Relaxed surfaces of Zr3N5YMg (C2/m)

Miller indices refer to the conventional cell with roughly a = 23.2 Å, b = 3.2 Å, c = 6.5 Å, beta = 98.0°. A slab's termination, or an adsorbate's site, needn't be the most stable one. Unless it was free, the lattice is the bulk crystal's, which may come from another functional.

A (100) slab (2 Mg, 10 N, 2 Y and 6 Zr atoms), relaxed in r2SCAN:
20
Lattice="3.2622 0 0 0 6.4817 0 0 0 24.7302" pbc="T T F"
Y 0 3.037 7.647
N 1.631 1.371 7.872
N 1.631 4.702 7.872
Mg 0 6.277 7.861
Zr 1.631 1.401 10.002
N 0 3.037 10.015
Zr 1.631 4.673 10.002
N 0 6.277 10.088
N 1.631 1.414 12.365
Zr 0 3.037 12.365
N 1.631 4.66 12.365
Zr 0 6.278 12.365
N 0 6.278 14.642
Zr 1.631 1.401 14.728
N 0 3.037 14.715
Zr 1.631 4.673 14.728
N 1.631 1.371 16.858
N 1.631 4.702 16.858
Mg 0 6.278 16.869
Y 0 3.037 17.083

A (100) slab with H added as an adsorbate (1 H, 4 Mg, 20 N, 4 Y and 12 Zr atoms), relaxed in r2SCAN with the first 24 atoms held:
41
Lattice="-6.5244 0 0 -3.2622 -6.4817 0 0 0 24.7302" pbc="T T F"
Y -6.524 -3.445 6.397
Y -3.262 -3.445 6.397
N -8.155 -5.11 6.622
N -4.893 -5.11 6.622
N -4.893 -1.78 6.622
N -1.631 -1.78 6.622
Mg -6.524 -0.205 6.611
Mg -3.262 -0.205 6.611
Zr -8.155 -5.081 8.752
Zr -4.893 -5.081 8.752
N -6.524 -3.445 8.765
N -3.262 -3.445 8.765
Zr -4.893 -1.809 8.752
Zr -1.631 -1.809 8.752
N -6.524 -0.204 8.838
N -3.262 -0.204 8.838
N -8.155 -5.068 11.115
N -4.893 -5.068 11.115
Zr -6.524 -3.445 11.115
Zr -3.262 -3.445 11.115
N -4.893 -1.822 11.115
N -1.631 -1.822 11.115
Zr -6.524 -0.204 11.115
Zr -3.262 -0.204 11.115
N -6.524 -0.204 13.39
N -3.262 -0.204 13.39
Zr -8.155 -5.064 13.526
N -6.52 -3.445 13.464
N -3.267 -3.445 13.464
Zr -1.631 -1.826 13.526
Zr -4.893 -5.054 13.572
Zr -4.893 -1.835 13.572
N -8.155 -5.153 15.555
N -4.893 -5.089 15.648
N -4.893 -1.801 15.648
N -1.631 -1.737 15.555
Mg -6.524 -0.204 15.654
Mg -3.262 -0.204 15.654
Y -6.593 -3.445 16.073
Y -3.193 -3.445 16.073
H -8.155 -3.445 17.703

A (100) slab with H added as an adsorbate (1 H, 4 Mg, 20 N, 4 Y and 12 Zr atoms), relaxed in r2SCAN with the first 24 atoms held:
41
Lattice="-6.5244 0 0 -3.2622 -6.4817 0 0 0 24.7302" pbc="T T F"
Y -6.524 -3.445 6.397
Y -3.262 -3.445 6.397
N -8.155 -5.11 6.622
N -4.893 -5.11 6.622
N -4.893 -1.78 6.622
N -1.631 -1.78 6.622
Mg -6.524 -0.205 6.611
Mg -3.262 -0.205 6.611
Zr -8.155 -5.081 8.752
Zr -4.893 -5.081 8.752
N -6.524 -3.445 8.765
N -3.262 -3.445 8.765
Zr -4.893 -1.809 8.752
Zr -1.631 -1.809 8.752
N -6.524 -0.204 8.838
N -3.262 -0.204 8.838
N -8.155 -5.068 11.115
N -4.893 -5.068 11.115
Zr -6.524 -3.445 11.115
Zr -3.262 -3.445 11.115
N -4.893 -1.822 11.115
N -1.631 -1.822 11.115
Zr -6.524 -0.204 11.115
Zr -3.262 -0.204 11.115
N -3.262 -3.445 13.412
N -6.524 -0.203 13.397
N -3.262 -0.205 13.397
Zr -8.162 -5.063 13.549
Zr -4.887 -5.063 13.549
N -6.524 -3.445 13.484
Zr -4.887 -1.827 13.549
Zr -1.638 -1.827 13.549
N -8.143 -5.107 15.606
N -4.905 -5.107 15.606
N -4.905 -1.782 15.606
N -1.619 -1.782 15.606
Mg -6.524 -0.199 15.681
Mg -3.262 -0.21 15.682
Y -6.524 -3.445 15.984
Y -3.262 -3.445 16.123
H -3.262 -3.444 18.18
